Relaxed crystal structures

K4InCl5 (I4/m), relaxed in r2SCAN+rVV10:
{"group": "I4/m", "cell": {"a": 9.893, "c": 6.248}, "sites": [["K", "8h", 0.2005, 0.3974, 0], ["In", "2a", 0, 0, 0], ["Cl", "2b", 0, 0, 0.5], ["Cl", "8h", 0.1013, 0.6953, 0]]}

Li4CuCl5 (I4/m), relaxed in r2SCAN+rVV10:
{"group": "I4/m", "cell": {"a": 8.034, "c": 5.059}, "sites": [["Li", "8h", 0.2004, 0.3981, 0], ["Cu", "2a", 0, 0, 0], ["Cl", "2b", 0, 0, 0.5], ["Cl", "8h", 0.1004, 0.6997, 0]]}

Ca4AsCl5 (Cmmm), relaxed in r2SCAN+rVV10:
{"group": "Cmmm", "cell": {"a": 5.7, "b": 17.079, "c": 5.593}, "sites": [["As", "2a", 0, 0, 0], ["Ca", "2b", 0.5, 0, 0], ["Ca", "2d", 0, 0, 0.5], ["Ca", "4i", 0, 0.1661, 0], ["Cl", "2c", 0.5, 0, 0.5], ["Cl", "4i", 0, 0.3294, 0], ["Cl", "4j", 0, 0.1633, 0.5]]}

Ca4AsCl5 (C2/m), relaxed in r2SCAN+rVV10:
{"group": "C2/m", "cell": {"a": 17.489, "b": 4.122, "c": 7.958, "beta": 107.54}, "sites": [["As", "2a", 0, 0, 0], ["Ca", "4i", 0.0027, 0.5, 0.2488], ["Ca", "4i", 0.1708, 0, 0.1242], ["Cl", "2c", 0, 0, 0.5], ["Cl", "4i", 0.1703, 0.5, 0.3493], ["Cl", "4i", 0.1687, 0.5, 0.8717]]}

Sr4AsCl5 (Immm), relaxed in r2SCAN+rVV10:
{"group": "Immm", "cell": {"a": 4.489, "b": 8.052, "c": 16.814}, "sites": [["Sr", "4g", 0, 0.25, 0], ["Sr", "4i", 0, 0, 0.3143], ["As", "2c", 0.5, 0.5, 0], ["Cl", "2b", 0, 0.5, 0.5], ["Cl", "8l", 0, 0.2527, 0.1733]]}

Ca4AsCl5 (Immm), relaxed in r2SCAN+rVV10:
{"group": "Immm", "cell": {"a": 4.212, "b": 7.639, "c": 16.186}, "sites": [["Ca", "4g", 0, 0.2515, 0], ["Ca", "4i", 0, 0, 0.3187], ["As", "2c", 0.5, 0.5, 0], ["Cl", "2b", 0, 0.5, 0.5], ["Cl", "8l", 0, 0.2497, 0.1706]]}

Sr4SbCl5 (Immm), relaxed in r2SCAN+rVV10:
{"group": "Immm", "cell": {"a": 4.617, "b": 8.224, "c": 16.881}, "sites": [["Sr", "4g", 0, 0.2401, 0], ["Sr", "4i", 0, 0, 0.3072], ["Sb", "2c", 0.5, 0.5, 0], ["Cl", "2b", 0, 0.5, 0.5], ["Cl", "8l", 0, 0.2576, 0.1745]]}

Sr4PCl5 (Immm), relaxed in r2SCAN+rVV10:
{"group": "Immm", "cell": {"a": 4.444, "b": 7.998, "c": 16.791}, "sites": [["Sr", "4g", 0, 0.2534, 0], ["Sr", "4i", 0, 0, 0.3168], ["P", "2c", 0.5, 0.5, 0], ["Cl", "2b", 0, 0.5, 0.5], ["Cl", "8l", 0, 0.2507, 0.1729]]}

Mg4PCl5 (C2/m), relaxed in r2SCAN+rVV10:
{"group": "C2/m", "cell": {"a": 15.959, "b": 3.709, "c": 7.3, "beta": 103.51}, "sites": [["P", "2a", 0, 0, 0], ["Mg", "4i", 0.0062, 0.5, 0.2364], ["Mg", "4i", 0.1632, 0, 0.0984], ["Cl", "2c", 0, 0, 0.5], ["Cl", "4i", 0.169, 0.5, 0.3318], ["Cl", "4i", 0.1733, 0.5, 0.8512]]}

Mg4AsCl5 (C2/m), relaxed in r2SCAN+rVV10:
{"group": "C2/m", "cell": {"a": 16.107, "b": 3.756, "c": 7.367, "beta": 103.38}, "sites": [["As", "2a", 0, 0, 0], ["Mg", "4i", 0.0088, 0.5, 0.2421], ["Mg", "4i", 0.1658, 0, 0.0997], ["Cl", "2c", 0, 0, 0.5], ["Cl", "4i", 0.1696, 0.5, 0.3307], ["Cl", "4i", 0.1745, 0.5, 0.8535]]}

Mg4AsCl5 (Cmmm), relaxed in r2SCAN+rVV10:
{"group": "Cmmm", "cell": {"a": 5.239, "b": 15.756, "c": 5.142}, "sites": [["As", "2a", 0, 0, 0], ["Mg", "2b", 0.5, 0, 0], ["Mg", "2d", 0, 0, 0.5], ["Mg", "4i", 0, 0.1648, 0], ["Cl", "2c", 0.5, 0, 0.5], ["Cl", "4i", 0, 0.3236, 0], ["Cl", "4j", 0, 0.1635, 0.5]]}

LiCu4Cl5 (I-4), relaxed in r2SCAN+rVV10:
{"group": "I-4", "cell": {"a": 8.445, "c": 5.339}, "sites": [["Li", "2a", 0, 0, 0], ["Cu", "8g", 0.1997, 0.4002, 0.0008], ["Cl", "2c", 0, 0.5, 0.25], ["Cl", "8g", 0.2018, 0.8992, 0.252]]}

Cd4PCl5 (C2/m), relaxed in r2SCAN+rVV10:
{"group": "C2/m", "cell": {"a": 16.588, "b": 3.891, "c": 7.527, "beta": 104.35}, "sites": [["P", "2a", 0, 0, 0], ["Cd", "4i", 0.0047, 0.5, 0.2381], ["Cd", "4i", 0.163, 0, 0.1026], ["Cl", "2c", 0, 0, 0.5], ["Cl", "4i", 0.1717, 0.5, 0.3446], ["Cl", "4i", 0.1731, 0.5, 0.8468]]}
